Relaxed point defects in Cu2Ga2TeS3 (C2)

Each is one defect in a periodic cell, named by the atoms that it adds and removes. Nearby atoms may have rearranged, and its site needn't be the most stable one. Unless it was free, the lattice is the bulk crystal's, which may come from another functional.

Zn in place of one Cu atom (Cu11Ga12S18Te6Zn, charge -1), loosely relaxed in r2SCAN:
48
Lattice="3.6237 -8.2232 4.9437 3.6237 8.2232 4.9437 -4.8949 0 9.8794" pbc="T T T"
Ga 0.77 -2.075 2.455
S 1.268 -4.122 3.735
S 1.311 1.604 3.672
Zn -0.152 -0.37 3.958
Te 3.539 -1.336 4.886
Te 3.705 4.404 5.196
Cu 1.599 -2.855 5.638
Cu 1.713 2.861 5.606
S -0.033 -1.303 6.254
Ga 4.245 0.194 6.81
Ga 4.256 -5.261 6.86
S 1.847 7.084 7.195
S 2.4 1.497 7.343
S 2.414 -3.998 7.433
Ga 0.561 -5.29 7.922
Ga 0.576 0.221 7.934
S 4.805 -1.229 8.535
S -1.223 -3.989 8.646
S -1.227 1.509 8.61
Cu -2.831 -0.038 9.144
Cu 3.146 2.714 9.11
Cu 3.214 -2.764 9.188
Te 1.284 -6.94 9.803
Te 1.154 4.201 9.793
Te 1.25 -1.303 9.889
Cu 5.034 0.144 10.369
Cu -0.818 2.762 10.539
Cu -0.721 -2.793 10.555
S -2.254 -1.173 11.037
S 3.527 -4.019 11.111
S 3.461 1.626 11.11
Ga 1.783 -5.356 11.77
Ga 1.758 5.64 11.841
Ga 1.746 0.268 11.871
S -0.043 -4.067 12.333
S -0.048 6.973 12.328
S -0.027 1.637 12.39
Ga 3.907 -2.483 12.827
Ga -1.805 0.254 12.769
Ga -1.879 -5.364 12.886
Ga -1.865 5.664 12.959
S 2.15 -1.225 13.611
Cu 0.6 -2.843 14.166
Cu 0.653 2.845 14.242
Te -1.25 -6.909 14.846
Cu 2.818 -0.037 15.464
S 1.178 1.473 16.045
S 1.156 -3.964 16.097

Zn in place of one Cu atom (Cu11Ga12S18Te6Zn, atomic moments summing to 0.7 μB), loosely relaxed in r2SCAN:
48
Lattice="3.6237 -8.2232 4.9437 3.6237 8.2232 4.9437 -4.8949 0 9.8794" pbc="T T T"
Ga 0.752 -2.303 2.187
S 1.23 -4.111 3.733
S 1.248 1.54 3.671
Zn -0.452 -0.05 4.169
Te 3.561 -1.342 4.905
Te 3.68 4.286 5.083
Cu 1.594 -2.82 5.603
Cu 1.669 2.794 5.604
S -0.031 -1.263 6.196
Ga 4.241 0.204 6.846
Ga 4.236 -5.252 6.856
S 2.179 7.016 7.338
S 2.403 -3.974 7.417
S 2.399 1.507 7.362
Ga 0.539 -5.249 7.867
Ga 0.577 0.234 7.926
Ga 0.403 5.733 7.915
S -1.24 -3.966 8.608
S 4.831 -1.226 8.583
S -1.219 1.531 8.599
Cu -2.827 -0.006 9.124
Cu 3.219 -2.753 9.187
Cu 3.159 2.674 9.164
Te 1.163 4.157 9.818
Te 1.129 -6.811 9.863
Te 1.227 -1.323 9.863
Cu -0.753 -2.789 10.535
Cu 5.162 0.04 10.489
Cu -0.832 2.746 10.549
S -2.29 -1.168 11.008
S 3.573 -3.979 11.116
S 3.535 1.528 11.123
Ga 1.797 -5.26 11.827
Ga 1.75 5.665 11.809
Ga 1.75 0.237 11.851
S -0.063 -4.013 12.344
S -0.047 6.99 12.325
S -0.045 1.58 12.37
Ga -1.833 0.205 12.786
Ga -1.885 -5.341 12.89
Ga -1.865 5.68 12.915
S 2.24 -1.231 13.593
Cu 0.656 -2.806 14.161
Cu 0.698 2.793 14.18
Te -1.232 -6.887 14.837
Cu 2.749 -0.051 15.493
S 1.148 -3.97 16.093
S 1.147 1.497 16.055

Zn in place of one Cu atom (Cu23Ga24S36Te12Zn, charge +1), relaxed in r2SCAN:
96
Lattice="1.1762 8.2232 9.8834 -1.1762 8.2232 -9.8834 -12.1424 5.4822 -0.008" pbc="T T T"
S -4.837 9.734 -8.636
S -10.896 12.479 -8.643
S -2.398 6.983 -7.434
S -8.475 9.759 -7.416
Ga -4.258 11.225 -6.956
Ga -10.267 13.902 -6.913
S -6.047 12.481 -6.202
S -12.09 15.24 -6.214
Zn -1.672 8.264 -5.604
Cu -7.682 10.959 -5.623
Te -3.705 9.71 -4.919
Te -9.689 12.38 -4.932
Cu -5.67 8.199 -4.252
Cu -11.697 10.954 -4.279
Cu -5.636 13.704 -4.269
Cu -11.701 16.46 -4.265
S -1.204 6.985 -3.657
S -7.287 9.739 -3.688
S -1.206 12.485 -3.683
S -7.274 15.221 -3.691
Ga -3.056 5.684 -2.978
Ga -9.092 8.446 -2.993
Ga -9.07 13.941 -2.981
Ga -2.99 11.227 -2.936
S -4.856 7.014 -2.463
S -10.924 9.756 -2.475
S -4.85 12.496 -2.476
S -10.911 15.251 -2.48
Ga -0.617 2.969 -1.968
Ga -6.698 5.702 -1.957
Ga -6.688 11.189 -1.955
Ga -0.605 13.948 -1.956
Ga -6.682 16.675 -1.959
Ga -0.589 8.485 -1.919
S -2.417 4.26 -1.257
S -8.491 7.002 -1.261
S -8.49 12.479 -1.26
S -2.418 15.219 -1.254
S -8.488 17.962 -1.261
S -2.42 9.737 -1.245
Cu -4.062 2.743 -0.682
Cu -10.127 5.482 -0.689
Cu -4.065 8.222 -0.672
Cu -10.13 10.962 -0.683
Cu -4.062 13.704 -0.679
Cu -10.126 16.447 -0.68
Te -0.004 1.415 -0.012
Te -6.074 4.161 -0.001
Te -0.001 6.898 0.007
Te -6.076 9.641 -0.002
Te -0.009 12.375 -0.01
Te -6.073 15.12 -0.004
Cu -2.02 5.487 0.674
Cu -8.088 8.224 0.669
Cu -2.018 10.962 0.685
Cu -8.085 13.701 0.672
Cu -2.014 16.454 0.667
Cu -8.08 19.182 0.669
S -9.726 15.218 1.248
S -3.659 7 1.258
S -9.729 9.739 1.253
S -3.661 12.48 1.255
Ga -5.464 5.715 1.947
Ga -11.554 8.478 1.908
Ga -5.475 16.673 1.947
Ga -11.487 19.376 1.936
Ga -5.47 11.188 1.957
Ga -11.529 13.937 1.954
S -1.231 4.288 2.474
S -7.301 7.022 2.466
S -1.226 9.754 2.471
S -7.297 12.501 2.467
Ga -3.061 8.452 2.987
Ga -9.13 11.199 2.983
Ga -3.102 13.91 2.998
Ga -9.118 16.66 2.979
S -4.866 9.738 3.683
S -10.939 12.479 3.676
S -4.876 15.224 3.685
S -10.929 17.952 3.681
Cu -0.439 5.489 4.27
Cu -6.505 8.221 4.261
Cu -0.429 10.953 4.263
Cu -6.511 13.699 4.266
Te -2.453 6.901 4.943
Te -8.516 9.643 4.934
Te -2.448 12.364 4.938
Te -8.522 15.118 4.94
Cu -4.468 10.954 5.619
Cu -10.535 13.701 5.609
S -0.034 9.734 6.198
S -6.105 12.474 6.195
Ga -1.843 8.451 6.898
Ga -7.91 11.188 6.896
S -3.673 9.757 7.413
S -9.74 12.502 7.403
